Relaxed crystal structures

TaNb3B4O16 (P-4m2), relaxed in r2SCAN:
{"group": "P-4m2", "cell": {"a": 6.234, "c": 5.477}, "sites": [["Ta", "1a", 0, 0, 0], ["Nb", "1c", 0.5, 0.5, 0.5], ["Nb", "2g", 0, 0.5, 0.7494], ["B", "1d", 0, 0, 0.5], ["B", "1b", 0.5, 0.5, 0], ["B", "2g", 0, 0.5, 0.2494], ["O", "4j", 0.178, 0, 0.3245], ["O", "4j", 0.3215, 0, 0.9251], ["O", "4k", 0.3218, 0.5, 0.825], ["O", "4k", 0.1781, 0.5, 0.4247]]}

Nb3VB4O16 (P-4m2), relaxed in r2SCAN:
{"group": "P-4m2", "cell": {"a": 6.185, "c": 5.439}, "sites": [["V", "1a", 0, 0, 0], ["Nb", "1c", 0.5, 0.5, 0.5], ["Nb", "2g", 0, 0.5, 0.7534], ["B", "1d", 0, 0, 0.5], ["B", "1b", 0.5, 0.5, 0], ["B", "2g", 0, 0.5, 0.2501], ["O", "4j", 0.1746, 0, 0.3182], ["O", "4j", 0.3178, 0, 0.9266], ["O", "4k", 0.3213, 0.5, 0.8259], ["O", "4k", 0.1783, 0.5, 0.4247]]}

LiNb(BO3)2 (R-3), relaxed in r2SCAN:
{"group": "R-3", "cell": {"a": 4.773, "c": 14.962}, "sites": [["Li", "3a", 0, 0, 0], ["Nb", "3b", 0, 0, 0.5], ["B", "6c", 0, 0, 0.2456], ["O", "18f", 0.2703, -0.0324, 0.2445]]}

Mg2NbBO6 (Pnma), relaxed in r2SCAN:
{"group": "Pbnm", "cell": {"a": 4.496, "b": 10.1, "c": 8.736}, "sites": [["Mg", "8d", 0.9747, 0.6361, 0.4326], ["Nb", "4c", 0.9744, 0.919, 0.25], ["B", "4c", 0.4046, 0.7248, 0.25], ["O", "4c", 0.7242, 0.7251, 0.25], ["O", "4c", 0.2807, 0.582, 0.25], ["O", "8d", 0.2568, 0.7903, 0.1169], ["O", "8d", 0.7416, 0.9611, 0.0859]]}

Ni2NbBO6 (Pnma), relaxed in r2SCAN:
{"group": "Pbnm", "cell": {"a": 4.489, "b": 10.077, "c": 8.59}, "sites": [["Ni", "8d", 0.9799, 0.635, 0.4297], ["Nb", "4c", 0.9741, 0.9193, 0.25], ["B", "4c", 0.4091, 0.7258, 0.25], ["O", "4c", 0.7285, 0.7268, 0.25], ["O", "4c", 0.2822, 0.5846, 0.25], ["O", "8d", 0.2598, 0.7917, 0.115], ["O", "8d", 0.7393, 0.9609, 0.0828]]}
